Relaxed point defects in Cu2MgGeTe4 (I-42m)

Each is one defect in a periodic cell, named by the atoms that it adds and removes. Nearby atoms may have rearranged, and its site needn't be the most stable one. Unless it was free, the lattice is the bulk crystal's, which may come from another functional.

One interstitial H atom (Cu12Ge6HMg6Te24, charge +1), loosely relaxed in r2SCAN+rVV10:
49
Lattice="3.0708 -9.2123 -5.9435 3.0708 9.2123 -5.9435 9.2123 -3.0708 5.9435" pbc="T T T"
Cu 6.154 -3.082 -8.928
H 6.73 2.263 -8.273
Te 7.602 -4.684 -7.561
Te 4.682 -1.469 -7.611
Te 10.829 -1.508 -7.566
Te 4.632 4.677 -7.502
Te 7.863 1.266 -7.334
Ge 6.131 -6.163 -5.975
Mg 9.205 -3.091 -5.928
Ge 6.056 -0.076 -5.865
Te 4.751 -4.606 -4.368
Te 13.722 -1.486 -4.39
Te 7.61 -7.583 -4.337
Te 10.839 -4.666 -4.321
Te 7.62 -1.462 -4.298
Te 10.846 1.446 -4.292
Te 4.688 1.482 -4.284
Te 7.574 4.708 -4.293
Te 4.669 7.6 -4.349
Cu 2.827 -5.808 -3.325
Cu 6.218 -9.28 -3.046
Cu 9.23 -6.142 -2.989
Cu 12.287 -3.053 -2.959
Cu 3.067 -0.01 -2.985
Cu 9.21 0.009 -2.95
Cu 6.184 -3.057 -2.91
Cu 6.156 3.074 -2.933
Te 1.602 1.593 -1.65
Te 10.676 -7.763 -1.644
Te 7.78 -4.549 -1.622
Te 4.539 -1.604 -1.628
Te 10.679 -1.605 -1.616
Te 7.748 1.601 -1.607
Te 10.675 4.515 -1.636
Ge 9.186 -9.194 -0.036
Mg 12.267 -6.133 -0.032
Ge 3.083 -3.053 -0.009
Ge 9.218 -3.066 -0.002
Mg 6.143 -0.005 0.01
Ge 9.209 3.077 -0.003
Mg 6.245 -6.013 0.14
Mg 12.241 -0.024 0.054
Te 10.68 -4.535 1.607
Te 7.761 -1.61 1.611
Te 10.658 1.625 1.631
Cu 9.233 -6.138 2.976
Cu 6.168 -3.076 2.956
Cu 9.218 -0.009 2.967
Mg 9.221 -3.089 5.901

One interstitial H atom (Cu12Ge6HMg6Te24, charge -1), relaxed in r2SCAN+rVV10:
49
Lattice="3.0708 -9.2123 -5.9435 3.0708 9.2123 -5.9435 9.2123 -3.0708 5.9435" pbc="T T T"
Cu 6.163 -3.052 -8.967
Te 7.593 -4.707 -7.617
Te 4.675 -1.482 -7.611
Te 10.871 -1.443 -7.602
Te 4.728 4.746 -7.595
Te 7.633 1.486 -7.545
Mg 9.243 -3.093 -6.048
Ge 6.131 -0.009 -5.994
Ge 6.136 -6.129 -5.934
Mg 9.203 3.073 -5.839
Te 7.606 -1.514 -4.419
Te 13.797 -1.439 -4.358
Te 4.629 1.453 -4.419
Te 7.617 -7.524 -4.287
Te 4.699 -4.634 -4.316
Te 10.764 -4.618 -4.302
Te 10.907 1.501 -4.292
Te 7.619 4.755 -4.286
Te 4.704 7.647 -4.341
Cu 9.247 -0.052 -3.136
Cu 6.095 3.083 -3.109
Cu 6.175 -9.183 -2.97
Cu 3.095 -6.12 -2.97
Cu 12.333 -3.045 -3.011
Cu 3.102 -0.015 -2.957
Cu 9.186 -6.044 -2.879
Cu 6.149 -3.026 -2.93
Cu 9.321 6.092 -2.885
Cu 12.241 3.188 -2.846
Te 7.681 1.521 -1.888
Te 10.67 -1.616 -1.681
Te 10.701 -7.732 -1.633
Te 7.698 -4.506 -1.526
Te 4.618 -1.519 -1.542
Te 1.627 1.537 -1.545
Te 10.515 4.381 -1.439
Mg 12.288 0.033 -0.113
Mg 12.185 6.024 -0.078
Ge 9.234 -9.184 -0.007
Mg 12.276 -6.118 0.011
Ge 3.114 -3.019 -0.002
Ge 9.231 -3.039 0.028
Mg 6.291 0.145 0.082
Ge 8.655 2.516 0.344
H 7.681 1.539 1.192
Te 10.679 -4.522 1.639
Te 10.738 1.534 1.627
Te 7.801 -1.602 1.668
Cu 9.31 -0.039 3.051
